Relaxed structures: Fm-3m LiF(100) on P-3m1 Nd2O3(0001)

5 cells of LiF(100) on 3 of Nd2O3(0001), with [001] along [11-20]; the film is strained by +0.6% and −3.2% in the plane and +1.1% along its normal. The learned potential PET-MAD placed the film on the substrate, for up to three pairs of terminations. DFT then relaxed up to 6 Å on each side of the interface, with the rest of the substrate held and the rest of the film rigid, and the same atoms of each slab alone.

The interface (45 F, 45 Li, 24 Nd and 36 O atoms), relaxed in r2SCAN+rVV10:
150
Lattice="3.8412 0 0 -1.9206 9.9797 0 0 0 56" pbc="T T F"
O -0.001 2.216 7.366
O 1.92 5.543 7.366
O -0.001 8.869 7.366
Nd 1.919 1.106 8.049
Nd -0.001 4.432 8.049
Nd 1.919 7.759 8.049
O 0.003 0.006 9.617
O 1.924 3.333 9.617
O 0.003 6.659 9.617
Nd -0.002 2.217 11.15
Nd 1.919 5.543 11.15
Nd -0.002 8.87 11.15
O 1.922 1.11 11.845
O 0.002 4.436 11.845
O 1.922 7.763 11.845
O 0 2.218 13.656
O 1.921 5.544 13.656
O 0 8.871 13.656
Nd 1.921 1.109 14.298
Nd 0 4.435 14.298
Nd 1.921 7.762 14.298
O 0 0 15.775
O 1.921 3.327 15.775
O 0 6.653 15.775
Nd 0 2.218 17.253
Nd 1.921 5.544 17.253
Nd 0 8.871 17.253
O 1.921 1.109 17.895
O 0 4.435 17.895
O 1.921 7.762 17.895
O 0 2.218 19.639
O 1.921 5.544 19.639
O 0 8.871 19.639
Nd 1.921 1.109 20.282
Nd 0 4.435 20.282
Nd 1.921 7.762 20.282
O 0 0 21.759
O 1.921 3.327 21.759
O 0 6.653 21.759
Nd 0 2.218 23.236
Nd 1.921 5.544 23.236
Nd 0 8.871 23.236
O 1.921 1.109 23.879
O 0 4.435 23.879
O 1.921 7.762 23.879
O 0 2.215 25.628
O 1.92 5.555 25.602
O 0 8.866 25.632
Nd 1.92 1.103 26.265
Nd 0 4.448 26.25
Nd 1.921 7.756 26.28
O 0.002 0.02 27.747
O 1.92 3.388 27.735
O -0.002 6.587 27.728
Nd 0 2.222 29.218
Nd 1.92 5.513 29.209
Nd -0.002 8.9 29.284
O 1.921 1.166 29.831
O 1.919 7.756 29.802
O -0.001 4.413 29.934
Li 1.92 1.552 31.841
F -0.001 1.703 31.895
Li -0.001 3.933 31.941
F -0.002 9.421 31.945
F 1.919 3.81 32.21
Li 1.919 9.481 32.306
F -0.002 5.753 32.47
Li -0.001 7.598 32.546
Li 1.919 5.719 32.61
F 1.919 7.613 32.584
F 1.919 1.64 34.167
Li -0.001 1.725 34.162
Li 1.919 3.608 34.197
F -0.002 3.643 34.34
F 1.919 9.714 34.251
Li -0.002 5.607 34.444
Li -0.002 9.703 34.415
F 1.919 5.643 34.47
F -0.002 7.717 34.468
Li 1.919 7.672 34.471
F -0.002 1.667 36.346
Li -0.002 3.64 36.347
Li 1.919 1.704 36.364
F 1.919 3.642 36.383
Li 1.919 5.623 36.415
F -0.002 5.661 36.415
Li -0.002 7.665 36.422
F 1.919 7.697 36.416
F -0.002 9.695 36.368
Li 1.919 9.701 36.397
Li -0.002 1.679 38.405
F 1.919 1.679 38.405
F -0.002 3.675 38.405
Li 1.919 3.675 38.405
Li -0.002 5.671 38.405
F 1.919 5.671 38.405
F -0.002 7.667 38.405
Li 1.919 7.667 38.405
Li -0.002 9.663 38.405
F 1.919 9.663 38.405
F -0.002 1.679 40.411
Li 1.919 1.679 40.411
Li -0.002 3.675 40.411
F 1.919 3.675 40.411
F -0.002 5.671 40.411
Li 1.919 5.671 40.411
Li -0.002 7.667 40.411
F 1.919 7.667 40.411
F -0.002 9.663 40.411
Li 1.919 9.663 40.411
Li -0.002 1.679 42.417
F 1.919 1.679 42.417
F -0.002 3.675 42.417
Li 1.919 3.675 42.417
Li -0.002 5.671 42.417
F 1.919 5.671 42.417
F -0.002 7.667 42.417
Li 1.919 7.667 42.417
Li -0.002 9.663 42.417
F 1.919 9.663 42.417
F -0.002 1.679 44.423
Li 1.919 1.679 44.423
Li -0.002 3.675 44.423
F 1.919 3.675 44.423
F -0.002 5.671 44.423
Li 1.919 5.671 44.423
Li -0.002 7.667 44.423
F 1.919 7.667 44.423
F -0.002 9.663 44.423
Li 1.919 9.663 44.423
Li 0.001 1.681 46.44
F 1.92 1.679 46.432
F 0 3.675 46.432
Li 1.921 3.677 46.44
Li 0.001 5.673 46.44
F 1.92 5.671 46.432
F 0 7.667 46.432
Li 1.921 7.669 46.44
Li 0.001 9.665 46.44
F 1.92 9.663 46.432
Li 1.922 1.678 48.392
Li 0.001 3.674 48.392
Li 1.922 5.669 48.392
Li 0.001 7.665 48.392
Li 1.922 9.661 48.392
F 0.001 1.679 48.475
F 1.922 3.675 48.475
F 0.001 5.671 48.475
F 1.922 7.667 48.475
F 0.001 9.663 48.475

The strained slab of Fm-3m LiF(100) alone (45 F and 45 Li atoms), relaxed in r2SCAN+rVV10:
90
Lattice="3.8412 0 0 -1.9206 9.9797 0 0 0 30.24" pbc="T T F"
F -0.002 1.687 7.07
Li 1.919 1.685 7.13
Li -0.002 3.681 7.13
F 1.918 3.682 7.07
F -0.003 5.678 7.07
Li 1.919 5.677 7.13
Li -0.002 7.673 7.13
F 1.918 7.674 7.07
F -0.003 9.67 7.07
Li 1.919 9.669 7.13
Li -0.003 1.686 9.09
F 1.918 1.687 9.103
F -0.003 3.683 9.103
Li 1.917 3.682 9.09
Li -0.003 5.678 9.09
F 1.918 5.679 9.103
F -0.003 7.675 9.103
Li 1.917 7.673 9.09
Li -0.003 9.669 9.09
F 1.918 9.671 9.103
F -0.004 1.687 11.106
Li 1.916 1.686 11.107
Li -0.004 3.682 11.107
F 1.917 3.683 11.106
F -0.004 5.679 11.106
Li 1.916 5.678 11.107
Li -0.004 7.674 11.107
F 1.917 7.675 11.106
F -0.004 9.671 11.106
Li 1.917 9.67 11.107
Li -0.005 1.688 13.115
F 1.916 1.688 13.115
F -0.005 3.684 13.115
Li 1.916 3.684 13.115
Li -0.005 5.68 13.115
F 1.916 5.68 13.115
F -0.005 7.676 13.115
Li 1.916 7.676 13.115
Li -0.004 9.672 13.115
F 1.916 9.672 13.115
F -0.005 1.688 15.121
Li 1.916 1.688 15.121
Li -0.005 3.684 15.121
F 1.916 3.684 15.121
F -0.005 5.68 15.121
Li 1.916 5.68 15.121
Li -0.005 7.676 15.121
F 1.916 7.676 15.121
F -0.004 9.672 15.121
Li 1.916 9.672 15.121
Li -0.005 1.688 17.127
F 1.916 1.688 17.127
F -0.005 3.684 17.127
Li 1.916 3.684 17.127
Li -0.005 5.68 17.127
F 1.916 5.68 17.127
F -0.005 7.676 17.127
Li 1.916 7.676 17.127
Li -0.004 9.672 17.127
F 1.916 9.672 17.127
F -0.005 1.688 19.133
Li 1.916 1.688 19.133
Li -0.005 3.684 19.133
F 1.916 3.684 19.133
F -0.005 5.68 19.133
Li 1.916 5.68 19.133
Li -0.005 7.676 19.133
F 1.916 7.676 19.133
F -0.004 9.672 19.133
Li 1.916 9.672 19.133
F 1.918 1.688 21.142
F -0.002 3.683 21.142
F 1.918 5.679 21.142
F -0.002 7.675 21.142
F 1.918 9.671 21.142
Li -0.002 1.69 21.15
Li 1.919 3.685 21.15
Li -0.002 5.681 21.15
Li 1.919 7.677 21.15
Li -0.002 9.673 21.15
Li 1.919 1.686 23.103
Li -0.001 3.682 23.103
Li 1.919 5.678 23.103
Li -0.001 7.674 23.103
Li 1.919 9.67 23.103
F -0.001 1.688 23.185
F 1.919 3.684 23.185
F -0.001 5.68 23.185
F 1.919 7.676 23.185
F -0.001 9.672 23.185
